Relaxed structures: P42/mcm AgTaF6(001) on Ia-3 In2O3(100)

4 cells of AgTaF6(001) on 1 of In2O3(100), with [010] along [001]; the film is strained by +2.5% and +2.5% in the plane and −3.5% along its normal. The learned potential PET-MAD placed the film on the substrate, for up to three pairs of terminations. DFT then relaxed up to 6 Å on each side of the interface, with the rest of the substrate held and the rest of the film rigid, and the same atoms of each slab alone.

The interface (16 Ag, 96 F, 64 In, 96 O and 16 Ta atoms), relaxed in r2SCAN+rVV10:
288
Lattice="10.1503 0 0 0 10.1503 0 0 0 53.76" pbc="T T F"
O 9.063 6.175 7.363
In 9.81 7.582 8.572
In 8.007 5.124 8.78
In 4.911 7.549 8.89
O 1.586 8.314 9.015
In 2.464 0.05 9.104
O 6.762 7.004 9.124
O 3.758 1.6 9.468
O 9.254 3.575 9.578
O 6.848 0.972 9.662
O 3.711 6.112 9.669
O 8.887 9.05 9.66
O 6.502 4.15 9.852
O 4.014 9.008 9.97
O 1.096 1.173 10.113
O 9.12 6.37 10.242
In 7.719 2.528 10.689
In 5.231 0.528 10.804
In 2.558 7.486 10.917
In 2.567 2.405 11.034
In 5.186 5.231 11.002
In 7.685 7.775 10.966
In 10.044 4.728 11.114
In 10.078 9.917 11.088
O 3.969 3.799 11.906
O 1.167 6.225 11.925
O 6.163 8.992 11.884
O 9.011 1.278 11.977
O 6.661 6.248 12.222
O 1.588 8.976 12.169
O 3.58 1.018 12.284
O 6.303 1.668 12.345
O 1.238 3.496 12.277
O 8.538 3.937 12.348
O 3.912 6.586 12.37
O 8.939 8.676 12.502
In 7.537 0.091 13.148
In 2.576 5.068 13.156
In 4.767 2.494 13.505
In 9.784 2.545 13.503
In 0.34 7.61 13.485
In 5.429 7.638 13.454
In 7.593 5.089 13.821
In 2.547 10.12 13.81
O 1.201 1.568 14.583
O 6.276 3.507 14.583
O 8.949 6.643 14.583
O 3.874 8.582 14.583
O 8.582 1.111 14.674
O 3.507 3.964 14.674
O 1.568 6.186 14.674
O 6.643 9.04 14.674
O 3.964 1.201 15.041
O 9.04 3.874 15.041
O 6.186 6.276 15.041
O 1.111 8.949 15.041
In 0 0.34 16.01
In 2.538 2.538 16.01
In 7.613 2.538 16.01
In 5.075 4.735 16.01
In 0 5.415 16.01
In 2.538 7.613 16.01
In 7.613 7.613 16.01
In 5.075 9.81 16.01
O 6.186 1.201 16.98
O 1.111 3.874 16.98
O 3.964 6.276 16.98
O 9.04 8.949 16.98
O 1.568 1.111 17.347
O 6.643 3.964 17.347
O 8.582 6.186 17.347
O 3.507 9.04 17.347
O 8.949 1.568 17.437
O 3.874 3.507 17.437
O 1.201 6.643 17.437
O 6.276 8.582 17.437
In 7.613 0 18.208
In 2.538 5.075 18.208
In 0.34 2.538 18.548
In 5.415 2.538 18.548
In 4.735 7.613 18.548
In 9.81 7.613 18.548
In 2.538 0 18.888
In 7.613 5.075 18.888
O 6.643 1.111 19.749
O 3.874 1.568 19.659
O 8.949 3.507 19.659
O 1.568 3.964 19.749
O 3.507 6.186 19.749
O 6.276 6.643 19.659
O 1.201 8.582 19.659
O 8.582 9.04 19.749
O 1.111 1.201 20.116
O 6.186 3.874 20.116
O 9.04 6.276 20.116
O 3.964 8.949 20.116
In 5.075 0.34 21.085
In 2.538 2.538 21.085
In 7.613 2.538 21.085
In 0 4.735 21.085
In 5.075 5.415 21.085
In 2.538 7.613 21.085
In 7.613 7.613 21.085
In 0 9.81 21.085
O 9.04 1.201 22.055
O 3.964 3.874 22.055
O 1.111 6.276 22.055
O 6.186 8.949 22.055
O 3.507 1.111 22.422
O 8.582 3.964 22.422
O 6.643 6.186 22.422
O 1.568 9.04 22.422
O 6.276 1.568 22.512
O 1.201 3.507 22.512
O 3.874 6.643 22.512
O 8.949 8.582 22.512
In 7.606 0.035 23.284
In 2.556 5.066 23.263
In 4.733 2.516 23.625
In 9.799 2.549 23.625
In 0.359 7.62 23.609
In 5.391 7.634 23.62
In 7.594 5.078 23.967
In 2.583 10.102 23.956
O 1.201 1.532 24.654
O 6.28 3.506 24.731
O 3.855 8.538 24.733
O 3.494 3.914 24.796
O 1.591 6.199 24.753
O 8.957 6.645 24.836
O 6.573 9.129 24.788
O 8.548 1.186 24.878
O 1.115 8.935 25.137
O 4.011 1.159 25.193
O 9.02 3.922 25.215
O 6.219 6.307 25.206
In 7.621 7.772 26.028
In 0.029 0.317 26.098
In 2.53 2.448 26.101
In 5.067 4.719 26.13
In 0.117 5.406 26.055
In 7.595 2.607 26.246
In 2.472 7.633 26.244
In 4.991 9.739 26.285
O 3.802 6.098 27.036
O 9.031 8.995 26.995
O 1.053 3.802 27.069
O 1.495 1.091 27.425
O 6.14 1.171 27.351
O 3.765 3.413 27.537
O 6.566 3.987 27.522
O 1.065 6.554 27.523
O 6.406 8.573 27.547
O 3.507 8.938 27.474
O 8.886 1.647 27.751
In 2.423 5.078 28.205
In 7.701 10.08 28.166
Ag 5.061 7.113 28.549
In 0.458 2.457 28.599
In 5.342 2.683 28.606
Ag 2.264 9.719 29.043
O 1.839 3.75 29.74
F 3.882 1.546 29.978
F 6.906 1.909 30.037
F 9.133 3.376 30.057
F 2.788 6.513 30.112
F 6.976 7.226 30.12
F 8.439 9.378 30.085
F 4.355 3.851 30.243
F 1.315 1.435 30.37
F 4.354 8.616 30.433
F 9.549 6.963 30.908
F 6.838 4.367 31.018
Ta 2.778 2.829 31.105
F 1.79 8.781 31.379
Ta 7.903 2.892 31.481
Ta 8.071 7.964 31.474
Ta 3.287 7.616 31.642
F 8.997 1.382 31.77
F 4.746 6.44 31.969
F 6.683 9.179 32.01
F 1.224 3.272 32.18
F 2.873 1.287 32.301
F 3.636 3.81 32.506
F 6.563 2.163 32.589
F 2.175 6.509 32.723
F 7.488 6.656 32.677
F 9.239 8.897 32.666
F 8.752 3.946 32.768
F 3.913 8.781 32.99
Ag 0.85 0.381 33.217
Ag 5.521 4.972 33.737
Ag 5.661 0.107 33.929
Ag 0.573 5.071 33.855
F 4.208 1.804 34.649
F 9.17 1.787 34.577
F 2.003 3.376 34.691
F 4.18 6.771 34.69
F 9.267 6.802 34.677
F 2.004 8.483 34.701
F 7.113 8.483 34.664
F 7.045 3.472 34.755
F 1.929 1.065 36.005
F 7.005 1.065 36.005
Ta 3.109 2.575 36.004
Ta 8.184 2.575 36.004
F 4.293 4.079 36.006
F 9.368 4.079 36.006
F 1.929 6.14 36.005
F 7.005 6.14 36.005
Ta 3.109 7.65 36.004
Ta 8.184 7.65 36.004
F 4.293 9.154 36.006
F 9.368 9.154 36.006
F 4.207 1.74 37.323
F 9.282 1.74 37.323
F 2.009 3.405 37.325
F 7.084 3.405 37.325
F 4.207 6.815 37.323
F 9.282 6.815 37.323
F 2.009 8.48 37.325
F 7.084 8.48 37.325
Ag 0.571 0.035 38.24
Ag 5.646 0.035 38.24
Ag 0.571 5.111 38.24
Ag 5.646 5.111 38.24
F 2.275 1.469 39.168
F 7.35 1.469 39.168
F 3.94 3.676 39.164
F 9.016 3.676 39.164
F 2.275 6.544 39.168
F 7.35 6.544 39.168
F 3.94 8.751 39.164
F 9.016 8.751 39.164
F 4.618 1.392 40.478
F 9.693 1.392 40.478
Ta 3.11 2.572 40.482
Ta 8.185 2.572 40.482
F 1.597 3.748 40.482
F 6.673 3.748 40.482
F 4.618 6.467 40.478
F 9.693 6.467 40.478
Ta 3.11 7.648 40.482
Ta 8.185 7.648 40.482
F 1.597 8.823 40.482
F 6.673 8.823 40.482
F 2.282 1.473 41.805
F 7.357 1.473 41.805
F 3.943 3.674 41.8
F 9.018 3.674 41.8
F 2.282 6.548 41.805
F 7.357 6.548 41.805
F 3.943 8.749 41.8
F 9.018 8.749 41.8
Ag 0.568 0.041 42.658
Ag 5.647 0.035 42.709
Ag 0.568 5.116 42.658
Ag 5.647 5.111 42.709
F 4.364 1.867 43.673
F 6.931 3.279 43.678
F 4.364 6.942 43.673
F 6.931 8.354 43.678
F 9.245 1.578 43.781
F 2.046 3.567 43.773
F 9.245 6.653 43.781
F 2.046 8.642 43.773
F 2.093 1.211 44.837
F 9.204 3.934 44.849
F 2.093 6.286 44.837
F 9.204 9.009 44.849
F 6.907 0.895 44.862
F 4.386 4.253 44.852
F 6.907 5.97 44.862
F 4.386 9.328 44.852
Ta 7.996 2.426 44.995
Ta 3.296 2.723 44.987
Ta 7.996 7.501 44.995
Ta 3.296 7.798 44.987
Ag 0.575 0.037 46.165
Ag 0.575 5.112 46.165
F 9.13 1.65 46.377
F 4.221 1.904 46.379
F 7.064 3.238 46.387
F 2.163 3.493 46.373
F 9.13 6.725 46.377
F 4.221 6.979 46.379
F 7.064 8.313 46.387
F 2.163 8.568 46.373

The strained slab of P42/mcm AgTaF6(001) alone (16 Ag, 96 F and 16 Ta atoms), relaxed in r2SCAN+rVV10:
128
Lattice="10.1503 0 0 0 10.1503 0 0 0 30.24" pbc="T T F"
F 7.387 1.49 6.989
F 2.416 1.557 6.997
F 8.868 3.599 6.996
F 3.894 3.668 6.987
F 2.417 6.632 6.998
F 7.387 6.565 6.99
F 3.895 8.742 6.988
F 8.868 8.675 6.997
Ag 5.643 0.039 7.114
Ag 5.642 5.115 7.114
F 9.787 1.365 8.449
Ta 8.285 2.498 8.384
Ta 3 2.659 8.384
F 9.787 6.441 8.449
Ta 8.285 7.573 8.385
Ta 3 7.734 8.385
F 1.497 3.791 8.45
F 1.498 8.865 8.451
F 4.595 1.576 8.601
F 6.691 3.582 8.604
F 4.596 6.651 8.602
F 6.691 8.657 8.605
F 7.41 1.275 9.594
F 3.876 3.882 9.593
F 7.411 6.35 9.594
F 3.875 8.958 9.593
F 2.218 1.526 9.69
F 9.07 3.632 9.688
F 2.218 6.601 9.691
F 9.07 8.707 9.688
Ag 0.567 0.042 10.631
Ag 0.567 5.117 10.631
Ag 5.642 0.043 10.69
Ag 5.642 5.118 10.69
F 4.197 1.781 11.537
F 7.092 3.383 11.538
F 4.197 6.856 11.537
F 7.092 8.458 11.538
F 9.276 1.734 11.568
F 2.013 3.429 11.568
F 9.276 6.809 11.568
F 2.013 8.504 11.568
F 1.928 1.073 12.88
F 7.003 1.073 12.88
Ta 3.107 2.582 12.878
Ta 8.182 2.582 12.878
F 4.292 4.086 12.88
F 9.367 4.086 12.88
F 1.928 6.148 12.88
F 7.003 6.148 12.88
Ta 3.107 7.657 12.878
Ta 8.182 7.657 12.878
F 4.292 9.161 12.88
F 9.367 9.161 12.88
F 4.205 1.747 14.197
F 9.28 1.747 14.197
F 2.008 3.413 14.199
F 7.083 3.413 14.199
F 4.205 6.822 14.197
F 9.28 6.822 14.197
F 2.008 8.488 14.199
F 7.083 8.488 14.199
Ag 0.57 0.043 15.114
Ag 5.645 0.043 15.114
Ag 0.57 5.118 15.114
Ag 5.645 5.118 15.114
F 2.273 1.476 16.042
F 7.348 1.476 16.042
F 3.939 3.684 16.038
F 9.014 3.684 16.038
F 2.273 6.551 16.042
F 7.348 6.551 16.042
F 3.939 8.759 16.038
F 9.014 8.759 16.038
F 4.616 1.4 17.352
F 9.691 1.4 17.352
Ta 3.108 2.58 17.356
Ta 8.184 2.58 17.356
F 1.596 3.756 17.357
F 6.671 3.756 17.357
F 4.616 6.475 17.352
F 9.691 6.475 17.352
Ta 3.108 7.655 17.356
Ta 8.184 7.655 17.356
F 1.596 8.831 17.357
F 6.671 8.831 17.357
F 2.28 1.48 18.68
F 7.355 1.48 18.68
F 3.942 3.681 18.675
F 9.017 3.681 18.675
F 2.28 6.556 18.68
F 7.355 6.556 18.68
F 3.942 8.756 18.675
F 9.017 8.756 18.675
Ag 0.567 0.049 19.532
Ag 0.567 5.124 19.532
Ag 5.646 0.043 19.583
Ag 5.646 5.118 19.583
F 4.363 1.875 20.548
F 4.363 6.95 20.548
F 6.93 3.286 20.552
F 2.044 3.574 20.647
F 6.93 8.361 20.552
F 2.044 8.65 20.647
F 9.243 1.586 20.655
F 9.243 6.661 20.655
F 6.906 0.903 21.736
F 2.091 1.218 21.711
F 9.203 3.941 21.724
F 4.384 4.26 21.726
F 6.906 5.978 21.736
F 2.091 6.293 21.711
F 9.203 9.016 21.724
F 4.384 9.335 21.726
Ta 7.995 2.434 21.869
Ta 3.295 2.73 21.861
Ta 7.995 7.509 21.869
Ta 3.295 7.805 21.861
Ag 0.573 0.044 23.039
Ag 0.573 5.119 23.039
F 2.161 3.5 23.247
F 2.161 8.575 23.247
F 9.129 1.658 23.251
F 4.22 1.911 23.253
F 7.063 3.245 23.261
F 9.129 6.733 23.251
F 4.22 6.987 23.253
F 7.063 8.32 23.261

The interface (16 Ag, 96 F, 64 In, 96 O and 16 Ta atoms), relaxed in r2SCAN+rVV10:
288
Lattice="10.1503 0 0 0 10.1503 0 0 0 53.76" pbc="T T F"
O 6.409 3.886 7.328
O 8.836 6.259 7.327
In 5.575 2.577 8.536
In 9.663 7.572 8.537
In 7.619 5.078 8.56
In 2.544 0 9.089
O 3.721 1.761 9.23
O 1.368 8.387 9.228
O 6.556 1.081 9.595
O 8.963 3.626 9.571
O 6.267 6.527 9.568
O 8.681 9.07 9.591
O 1.162 1.143 10.075
O 3.92 9.009 10.081
O 6.185 3.774 10.178
O 9.039 6.376 10.175
In 7.704 2.471 10.84
In 7.526 7.684 10.838
In 5.189 0.315 10.942
In 10.041 9.839 10.941
In 2.545 2.448 10.992
In 9.93 4.764 11.023
In 5.3 5.39 11.02
In 2.536 7.704 10.992
O 9.044 1.218 11.941
O 3.901 3.886 11.855
O 1.177 6.267 11.857
O 6.186 8.935 11.942
O 3.561 1.08 12.247
O 1.169 3.529 12.195
O 3.909 6.622 12.195
O 1.516 9.072 12.247
O 6.309 1.545 12.399
O 8.54 3.906 12.374
O 6.691 6.246 12.373
O 8.921 8.608 12.399
In 2.538 5.075 13.104
In 7.613 0.001 13.158
In 4.769 2.532 13.461
In 9.796 2.534 13.478
In 0.306 7.62 13.462
In 5.43 7.617 13.477
In 2.538 0 13.821
In 7.613 5.076 13.851
O 1.201 1.568 14.579
O 6.276 3.507 14.579
O 8.949 6.643 14.579
O 3.874 8.582 14.579
O 8.582 1.111 14.669
O 3.507 3.964 14.669
O 1.568 6.186 14.669
O 6.643 9.04 14.669
O 3.964 1.201 15.037
O 9.04 3.874 15.037
O 6.186 6.276 15.037
O 1.111 8.949 15.037
In 0 0.34 16.006
In 2.538 2.538 16.006
In 7.613 2.538 16.006
In 5.075 4.735 16.006
In 0 5.415 16.006
In 2.538 7.613 16.006
In 7.613 7.613 16.006
In 5.075 9.81 16.006
O 6.186 1.201 16.976
O 1.111 3.874 16.976
O 3.964 6.276 16.976
O 9.04 8.949 16.976
O 1.568 1.111 17.343
O 6.643 3.964 17.343
O 8.582 6.186 17.343
O 3.507 9.04 17.343
O 8.949 1.568 17.433
O 3.874 3.507 17.433
O 1.201 6.643 17.433
O 6.276 8.582 17.433
In 7.613 0 18.203
In 2.538 5.075 18.203
In 0.34 2.538 18.544
In 5.415 2.538 18.544
In 4.735 7.613 18.544
In 9.81 7.613 18.544
In 2.538 0 18.884
In 7.613 5.075 18.884
O 6.643 1.111 19.745
O 3.874 1.568 19.654
O 8.949 3.507 19.654
O 1.568 3.964 19.745
O 3.507 6.186 19.745
O 6.276 6.643 19.654
O 1.201 8.582 19.654
O 8.582 9.04 19.745
O 1.111 1.201 20.112
O 6.186 3.874 20.112
O 9.04 6.276 20.112
O 3.964 8.949 20.112
In 5.075 0.34 21.081
In 2.538 2.538 21.081
In 7.613 2.538 21.081
In 0 4.735 21.081
In 5.075 5.415 21.081
In 2.538 7.613 21.081
In 7.613 7.613 21.081
In 0 9.81 21.081
O 9.04 1.201 22.051
O 3.964 3.874 22.051
O 1.111 6.276 22.051
O 6.186 8.949 22.051
O 3.507 1.111 22.418
O 8.582 3.964 22.418
O 6.643 6.186 22.418
O 1.568 9.04 22.418
O 6.276 1.568 22.508
O 1.201 3.507 22.508
O 3.874 6.643 22.508
O 8.949 8.582 22.508
In 2.534 5.076 23.227
In 7.614 -0.001 23.257
In 4.725 2.517 23.643
In 9.832 2.526 23.612
In 0.352 7.621 23.625
In 5.377 7.632 23.614
In 2.545 0 23.963
In 7.595 5.06 23.992
O 1.223 1.578 24.694
O 3.453 3.926 24.741
O 1.603 6.207 24.729
O 3.845 8.582 24.724
O 8.626 1.097 24.776
O 6.583 9.069 24.767
O 6.237 3.516 24.945
O 8.954 6.607 24.851
O 1.109 8.955 25.142
O 3.983 1.208 25.197
O 8.988 3.873 25.236
O 6.213 6.267 25.212
In 7.647 2.386 26.119
In 4.844 4.832 26.073
In 0.166 5.366 26.059
In 7.592 7.734 26.059
In 0.056 0.319 26.167
In 2.54 2.517 26.208
In 5.028 9.791 26.188
In 2.456 7.682 26.255
O 8.941 9.009 26.944
O 6.341 1.059 27.085
O 3.938 6.364 27.082
O 1.045 3.824 27.158
O 1.54 1.098 27.431
O 1.099 6.586 27.44
O 3.795 3.684 27.506
O 3.576 9.024 27.508
O 6.291 8.484 27.6
O 8.933 1.609 27.662
In 7.695 10.014 28.267
Ag 5.379 2.529 28.511
In 2.352 5.161 28.457
In 0.443 2.404 28.689
In 4.698 7.616 28.697
Ag 3.233 0.484 28.979
F 6.516 6.331 29.343
F 8.386 8.395 29.649
O 3.401 6.409 29.763
O 1.657 3.677 29.86
F 7.115 0.915 30.025
F 3.754 2.283 30.21
F 1.058 6.229 30.217
F 1.254 1.289 30.317
F 9.007 2.722 30.264
F 3.65 8.714 30.378
F 6.519 3.387 30.457
F 1.152 8.744 30.498
F 8.667 5.744 30.639
F 6.069 8.422 30.593
Ta 7.484 7.146 30.913
Ta 2.314 7.368 31.172
Ta 7.584 2.248 31.547
Ta 2.273 2.846 31.49
F 8.646 0.797 32.075
F 6.435 6.235 32.138
F 2.892 1.132 32.206
F 8.4 8.06 32.24
F 3.888 3.491 32.297
F 1.72 4.475 32.346
F 3.636 6.506 32.262
F 6.084 1.587 32.41
F 0.705 2.292 32.467
F 0.955 6.955 32.51
F 2.635 8.734 32.607
F 8.111 3.627 32.661
Ag 0.654 10.02 32.74
Ag 9.783 5.474 33.725
Ag 4.171 0.019 33.859
Ag 4.234 5.152 34.032
F 7.774 1.846 34.63
F 2.772 1.905 34.639
F 5.717 3.483 34.643
F 5.725 8.532 34.612
F 0.609 3.561 34.74
F 2.767 6.886 34.709
F 7.832 6.855 34.686
F 0.627 8.57 34.681
F 0.52 1.156 36.014
F 5.595 1.156 36.014
Ta 1.699 2.665 36.013
Ta 6.775 2.665 36.013
F 2.884 4.169 36.015
F 7.959 4.169 36.015
F 0.52 6.231 36.014
F 5.595 6.231 36.014
Ta 1.699 7.74 36.013
Ta 6.775 7.74 36.013
F 2.884 9.245 36.015
F 7.959 9.245 36.015
F 2.797 1.83 37.332
F 7.873 1.83 37.332
F 0.6 3.496 37.334
F 5.675 3.496 37.334
F 2.797 6.905 37.332
F 7.873 6.905 37.332
F 0.6 8.571 37.334
F 5.675 8.571 37.334
Ag 4.237 0.126 38.249
Ag 9.312 0.126 38.249
Ag 4.237 5.201 38.249
Ag 9.312 5.201 38.249
F 0.865 1.559 39.177
F 5.941 1.559 39.177
F 2.531 3.767 39.173
F 7.606 3.767 39.173
F 0.865 6.634 39.177
F 5.941 6.634 39.177
F 2.531 8.842 39.173
F 7.606 8.842 39.173
F 3.209 1.483 40.487
F 8.284 1.483 40.487
Ta 1.701 2.663 40.491
Ta 6.776 2.663 40.491
F 0.188 3.839 40.492
F 5.263 3.839 40.492
F 3.209 6.558 40.487
F 8.284 6.558 40.487
Ta 1.701 7.738 40.491
Ta 6.776 7.738 40.491
F 0.188 8.914 40.492
F 5.263 8.914 40.492
F 0.872 1.564 41.814
F 5.948 1.564 41.814
F 2.534 3.764 41.809
F 7.609 3.764 41.809
F 0.872 6.639 41.814
F 5.948 6.639 41.814
F 2.534 8.839 41.809
F 7.609 8.839 41.809
Ag 4.238 0.126 42.718
Ag 9.309 0.132 42.667
Ag 4.238 5.201 42.718
Ag 9.309 5.207 42.667
F 2.955 1.958 43.682
F 5.522 3.369 43.687
F 2.955 7.033 43.682
F 5.522 8.444 43.687
F 7.836 1.669 43.79
F 0.637 3.658 43.782
F 7.836 6.744 43.79
F 0.637 8.733 43.782
F 0.683 1.301 44.846
F 0.683 6.376 44.846
F 5.498 0.986 44.871
F 7.795 4.024 44.858
F 2.976 4.343 44.861
F 5.498 6.061 44.871
F 7.795 9.099 44.858
F 2.976 9.418 44.861
Ta 6.587 2.517 45.004
Ta 1.887 2.813 44.996
Ta 6.587 7.592 45.004
Ta 1.887 7.888 44.996
Ag 9.316 0.127 46.174
Ag 9.316 5.202 46.174
F 7.721 1.741 46.386
F 2.812 1.994 46.388
F 5.655 3.328 46.396
F 0.754 3.583 46.382
F 7.721 6.816 46.386
F 2.812 7.07 46.388
F 5.655 8.403 46.396
F 0.754 8.658 46.382
